Relaxed crystal structures

Ca2SiO4 (P21/c), relaxed in r2SCAN0:
{"group": "P2_1/c", "cell": {"a": 5.481, "b": 6.712, "c": 10.344, "beta": 117}, "sites": [["Ca", "4e", 0.017, 0.0025, 0.2985], ["Ca", "4e", 0.295, 0.6562, 0.5688], ["Si", "4e", 0.3493, 0.2184, 0.5817], ["O", "4e", 0.1509, 0.1678, 0.1374], ["O", "4e", 0.2747, 0.1711, 0.9273], ["O", "4e", 0.2755, 0.5132, 0.0587], ["O", "4e", 0.3294, 0.7499, 0.3074]]}

Te2O5 (P21), relaxed in r2SCAN0:
{"group": "P2_1", "cell": {"a": 5.341, "b": 4.706, "c": 8.003, "beta": 103.9}, "sites": [["Te", "2a", 0.1391, 0, 0.3797], ["Te", "2a", 0.255, 0.3776, 0.0098], ["O", "2a", 0.0362, 0.6422, 0.0917], ["O", "2a", 0.117, 0.3465, 0.4846], ["O", "2a", 0.1677, 0.5628, 0.7925], ["O", "2a", 0.3281, 0.2034, 0.2221], ["O", "2a", 0.4667, 0.1317, 0.9135]]}

Sc2TiO5 (Cmc21), relaxed in r2SCAN0:
{"group": "Cmc2_1", "cell": {"a": 3.827, "b": 10.088, "c": 10.191}, "sites": [["Sc", "4a", 0, 0.1373, 0], ["Sc", "4a", 0, 0.1934, 0.3129], ["Ti", "4a", 0, 0.1335, 0.6228], ["O", "4a", 0, 0.0365, 0.1822], ["O", "4a", 0, 0.0543, 0.456], ["O", "4a", 0, 0.229, 0.8046], ["O", "4a", 0, 0.3002, 0.4963], ["O", "4a", 0, 0.3145, 0.1333]]}

Sr5Sb2O2 (Ima2), relaxed in r2SCAN0:
{"group": "Ima2", "cell": {"a": 21.074, "b": 7.12, "c": 7.036}, "sites": [["Sr", "4b", 0.25, 0.1316, 0], ["Sr", "8c", 0.0031, 0.2489, 0.1219], ["Sr", "8c", 0.1423, 0.5253, 0.8819], ["Sb", "8c", 0.1113, 0.5038, 0.368], ["O", "4a", 0, 0, 0.3727], ["O", "4b", 0.25, 0.0758, 0.3364]]}

Sr4Sb2O (I4/mmm), relaxed in r2SCAN0:
{"group": "I4/mmm", "cell": {"a": 4.964, "c": 17.264}, "sites": [["Sr", "4c", 0, 0.5, 0], ["Sr", "4e", 0, 0, 0.1684], ["Sb", "4e", 0, 0, 0.3623], ["O", "2a", 0, 0, 0]]}

LuGaO3 (P63cm), relaxed in r2SCAN0:
{"group": "P6_3cm", "cell": {"a": 5.911, "c": 11.553}, "sites": [["Lu", "2a", 0, 0, 0], ["Lu", "4b", "1/3", "2/3", 0.0418], ["Ga", "6c", 0.3342, 0, 0.2748], ["O", "2a", 0, 0, 0.2977], ["O", "4b", "1/3", "2/3", 0.2562], ["O", "6c", 0.3056, 0, 0.1122], ["O", "6c", 0.3607, 0, 0.4363]]}

ScGeTe4 (Cmc21), relaxed in r2SCAN0:
{"group": "Cmc2_1", "cell": {"a": 3.896, "b": 16.956, "c": 11.245}, "sites": [["Sc", "4a", 0, 0.1603, 0], ["Ge", "4a", 0, 0.2746, 0.2149], ["Te", "4a", 0, 0.12, 0.7432], ["Te", "4a", 0, 0.2194, 0.4362], ["Te", "4a", 0, 0.3975, 0.6991], ["Te", "4a", 0, 0.4749, 0.4925]]}

ScGeTe4 (C2/m), relaxed in r2SCAN0:
{"group": "C2/m", "cell": {"a": 7.177, "b": 12.353, "c": 10.389, "beta": 100.7}, "sites": [["Sc", "4g", 0, 0.1695, 0], ["Ge", "4i", 0.4383, 0, 0.7782], ["Te", "4i", 0.0993, 0, 0.8283], ["Te", "4i", 0.3216, 0, 0.5297], ["Te", "8j", 0.1321, 0.3231, 0.8234]]}
